Relaxed structures: Pd(001) on HfO2(111) (baddeleyite structure)

The metal film is strained to fit the substrate, and the learned potential PET-MAD placed it. DFT then relaxed the substrate's upper half and the film's two nearest planes, with the rest of the film rigid.

The substrate's slab alone (24 Hf and 48 O atoms), relaxed in r2SCAN+rVV10:
72
Lattice="4.1654 6.7019 0 -10.3679 6.7019 0 0 0 26.1766" pbc="T T F"
O -3.96 3.54 5.5
O -7.062 10.242 5.5
O -1.061 2.864 5.762
O -6.254 5.406 5.832
O 1.013 5.406 5.832
O -4.162 9.566 5.762
O -2.455 6.222 6.024
O -5.556 12.924 6.024
Hf -4.305 5.239 6.432
Hf 2.962 5.24 6.432
Hf -0.739 4.831 6.506
Hf -3.841 11.533 6.506
Hf -2.942 2.302 6.684
Hf -6.043 9.004 6.684
Hf 0.366 1.568 6.77
Hf -2.735 8.27 6.77
O -4.638 7.376 7.08
O 2.629 7.376 7.08
O -7.951 8.268 7.152
O -0.684 8.268 7.152
O -2.656 4.088 7.614
O -5.757 10.79 7.614
O 0.294 3.426 7.744
O -2.807 10.128 7.744
O -7.76 5.786 8.302
O -0.493 5.786 8.302
O -4.828 5.121 8.471
O 2.439 5.121 8.471
O 0.431 0.906 8.705
O -2.671 7.608 8.705
O -6.028 8.54 8.887
O 1.239 8.54 8.887
Hf -4.538 7.081 9.336
Hf 2.729 7.081 9.336
Hf -7.93 7.572 9.251
Hf -0.664 7.572 9.251
Hf -6.686 4.411 9.484
Hf 0.58 4.411 9.484
Hf -3.291 3.911 9.625
Hf -6.392 10.613 9.625
O -8.248 9.639 9.939
O -0.981 9.639 9.939
O -1.277 3.876 10.133
O -4.378 10.578 10.133
O -6.395 6.367 10.354
O 0.872 6.367 10.354
O -3.463 5.709 10.532
O -6.565 12.411 10.532
O -1.146 1.36 11.09
O -4.248 8.062 11.09
O -8.567 7.399 11.213
O -1.3 7.399 11.213
O -3.259 3.23 11.7
O 0.701 4.105 11.739
O -6.36 9.932 11.7
O -2.4 10.807 11.739
Hf -1.201 3.216 12.067
Hf -8.269 9.178 12.145
Hf -1.002 9.178 12.145
Hf -4.302 9.918 12.067
Hf -3.21 6.659 12.323
Hf 4.056 6.659 12.323
Hf -6.906 6.244 12.393
Hf 0.361 6.244 12.393
O -1.483 5.262 12.806
O -4.584 11.964 12.806
O -4.96 6.079 13.001
O 2.307 6.079 13.001
O 0.22 1.923 13.073
O -2.882 8.625 13.073
O -7.25 7.942 13.326
O 0.017 7.942 13.326

The strained film alone (48 Pd atoms), relaxed in r2SCAN+rVV10:
48
Lattice="4.1654 6.7019 0 -10.3679 6.7019 0 0 0 26.1766" pbc="T T F"
Pd -0.718 0.934 15.586
Pd -4.174 3.168 15.586
Pd -1.405 3.726 15.586
Pd 1.365 4.285 15.586
Pd -7.63 5.402 15.586
Pd -4.861 5.96 15.586
Pd -2.091 6.519 15.586
Pd 0.678 7.077 15.586
Pd -8.317 8.194 15.586
Pd -5.547 8.753 15.586
Pd -2.778 9.311 15.586
Pd -6.234 11.545 15.586
Pd -2.447 2.049 17.407
Pd 0.323 2.608 17.407
Pd -5.903 4.283 17.407
Pd -3.133 4.842 17.407
Pd -0.364 5.4 17.407
Pd 2.405 5.959 17.407
Pd -9.359 6.517 17.407
Pd -6.589 7.076 17.407
Pd -3.82 7.634 17.407
Pd -1.051 8.193 17.407
Pd -7.276 9.868 17.407
Pd -4.507 10.427 17.407
Pd -0.719 0.932 19.242
Pd -4.175 3.166 19.242
Pd -1.406 3.724 19.242
Pd 1.363 4.283 19.242
Pd -7.631 5.4 19.242
Pd -4.862 5.958 19.242
Pd -2.093 6.517 19.242
Pd 0.677 7.075 19.242
Pd -8.318 8.192 19.242
Pd -5.548 8.751 19.242
Pd -2.779 9.309 19.242
Pd -6.235 11.543 19.242
Pd -2.447 2.049 21.188
Pd 0.322 2.607 21.188
Pd -5.903 4.283 21.188
Pd -3.134 4.841 21.188
Pd -0.365 5.4 21.188
Pd 2.405 5.958 21.188
Pd -9.359 6.517 21.188
Pd -6.59 7.075 21.188
Pd -3.821 7.634 21.188
Pd -1.051 8.192 21.188
Pd -7.277 9.868 21.188
Pd -4.507 10.426 21.188
